Relaxed structures: Al0.1875Ga0.8125N/AlN on In0.125Al0.875N(10−10)

Each layer is strained to the substrate's lattice, and an alloy is one quasirandom cell.

Bulk Al0.1875Ga0.8125N, strained in its (10-10) plane (Al0.1875Ga0.8125N), relaxed in r2SCAN+rVV10:
{"group": "Cm", "cell": {"a": 11.029, "b": 6.314, "c": 10.126, "beta": 90.0}, "sites": [["Al", "2a", 0.1666, 0, 0.1233], ["Al", "2a", 0.1669, 0.5, 0.1246], ["Al", "2a", 0.3327, 0.5, 0.3723], ["Ga", "2a", 0.1666, 0, 0.6238], ["Ga", "2a", 0.1673, 0.5, 0.6227], ["Ga", "2a", 0.3326, 0, 0.3727], ["Ga", "2a", 0.3329, 0.5, 0.8749], ["Ga", "2a", 0.3331, 0, 0.8746], ["Ga", "4b", 0.0833, 0.2503, 0.8759], ["Ga", "4b", 0.0838, 0.2502, 0.3716], ["Ga", "4b", 0.4167, 0.251, 0.6226], ["Ga", "4b", 0.4167, 0.2504, 0.1245], ["N", "2a", 0.1667, 0, 0.8147], ["N", "2a", 0.167, 0.5, 0.8137], ["N", "2a", 0.1671, 0, 0.3083], ["N", "2a", 0.1709, 0.5, 0.3104], ["N", "2a", 0.3292, 0.5, 0.0656], ["N", "2a", 0.3295, 0, 0.066], ["N", "2a", 0.3327, 0, 0.5637], ["N", "2a", 0.3327, 0.5, 0.5581], ["N", "4b", 0.0831, 0.25, 0.5626], ["N", "4b", 0.0865, 0.2505, 0.0682], ["N", "4b", 0.4153, 0.2554, 0.3156], ["N", "4b", 0.4173, 0.2504, 0.8143]]}

Bulk AlN, strained in its (10-10) plane (AlN), relaxed in r2SCAN+rVV10:
{"group": "Cmc2_1", "cell": {"a": 3.157, "b": 5.316, "c": 5.063}, "sites": [["Al", "4a", 0, 0.3326, 0.252], ["N", "4a", 0, 0.3306, 0.873]]}

A superlattice of the two layers (38 Al, 26 Ga and 64 N atoms), relaxed in r2SCAN:
128
Lattice="10.126 0 0 0 6.314 0 0 0 21.662" pbc="T T T"
N 0.711 1.582 0.936
Ga 3.772 1.584 0.924
N 5.718 1.579 0.88
Ga 8.879 1.581 0.909
N 0.711 4.732 0.936
Ga 3.772 4.73 0.924
N 5.718 4.735 0.88
Ga 8.879 4.733 0.909
Al 1.258 0 1.832
N 3.137 0 1.841
Ga 6.324 0 1.821
N 8.263 0 1.835
Al 1.269 3.157 1.838
Ga 6.313 3.157 1.831
N 8.253 3.157 1.839
N 3.155 3.157 1.893
N 0.682 0 3.63
N 0.675 3.157 3.628
Ga 3.786 0 3.669
N 5.72 0 3.657
Ga 8.868 0 3.672
Al 3.784 3.157 3.672
N 5.665 3.157 3.66
Ga 8.869 3.157 3.671
Ga 1.273 1.581 4.591
N 3.21 1.613 4.582
Ga 6.315 1.584 4.59
N 8.257 1.58 4.603
Ga 1.273 4.733 4.591
N 3.21 4.701 4.582
Ga 6.315 4.73 4.59
N 8.257 4.734 4.603
Ga 3.774 1.577 6.442
N 5.71 1.578 6.429
Ga 8.881 1.577 6.438
Ga 3.774 4.737 6.442
N 5.71 4.736 6.429
Ga 8.881 4.737 6.438
N 0.703 1.576 6.463
N 0.703 4.738 6.463
Al 1.272 0 7.347
Al 1.261 3.157 7.345
N 3.153 0 7.403
Ga 6.318 0 7.36
N 8.252 0 7.364
N 3.135 3.157 7.364
Ga 6.328 3.157 7.353
N 8.262 3.157 7.362
N 0.676 0 9.133
N 0.683 3.157 9.138
Al 3.778 0 9.189
N 5.663 0 9.185
Ga 8.866 0 9.198
Ga 3.781 3.157 9.194
N 5.719 3.157 9.186
Ga 8.865 3.157 9.202
N 3.219 1.54 10.123
Ga 1.271 1.575 10.1
Ga 6.313 1.571 10.118
N 8.261 1.576 10.146
Ga 1.271 4.739 10.1
Ga 6.313 4.743 10.118
N 8.261 4.738 10.146
N 3.219 4.774 10.123
N 0.624 1.578 11.949
Al 3.779 1.574 11.92
Al 8.843 1.578 11.929
N 0.624 4.736 11.949
Al 3.779 4.74 11.92
Al 8.843 4.736 11.929
N 5.684 1.578 11.968
N 5.684 4.736 11.968
Al 1.247 0 12.802
N 3.159 0 12.788
Al 6.31 0 12.811
N 8.224 0 12.791
Al 1.247 3.157 12.8
N 3.16 3.157 12.778
Al 6.31 3.157 12.809
N 8.225 3.157 12.789
N 0.63 0 14.592
Al 3.774 0 14.578
N 5.693 0 14.597
Al 8.838 0 14.58
N 0.632 3.157 14.59
Al 3.773 3.157 14.573
N 5.693 3.157 14.595
Al 8.838 3.157 14.579
N 3.162 1.579 15.443
N 8.226 1.579 15.446
N 3.162 4.735 15.443
N 8.226 4.735 15.446
Al 1.244 1.579 15.46
Al 6.306 1.579 15.46
Al 1.244 4.735 15.46
Al 6.306 4.735 15.46
Al 3.774 1.579 17.233
N 5.693 1.579 17.248
Al 8.839 1.578 17.234
Al 3.774 4.735 17.233
N 5.693 4.735 17.248
Al 8.839 4.735 17.234
N 0.632 1.578 17.252
N 0.632 4.736 17.252
Al 1.244 0 18.123
N 3.162 0 18.1
Al 6.306 0 18.113
N 8.226 0 18.099
Al 1.243 3.157 18.122
N 3.161 3.157 18.099
Al 6.306 3.157 18.112
N 8.226 3.157 18.098
N 0.629 0 19.919
Al 3.779 0 19.889
N 5.694 0 19.902
Al 8.842 0 19.885
N 0.628 3.157 19.917
Al 3.78 3.157 19.885
N 5.694 3.157 19.901
Al 8.842 3.157 19.884
N 3.153 1.581 20.731
N 8.221 1.579 20.731
N 3.153 4.733 20.731
N 8.221 4.735 20.731
Al 1.249 1.579 20.784
Al 6.311 1.579 20.763
Al 1.249 4.735 20.784
Al 6.311 4.735 20.763
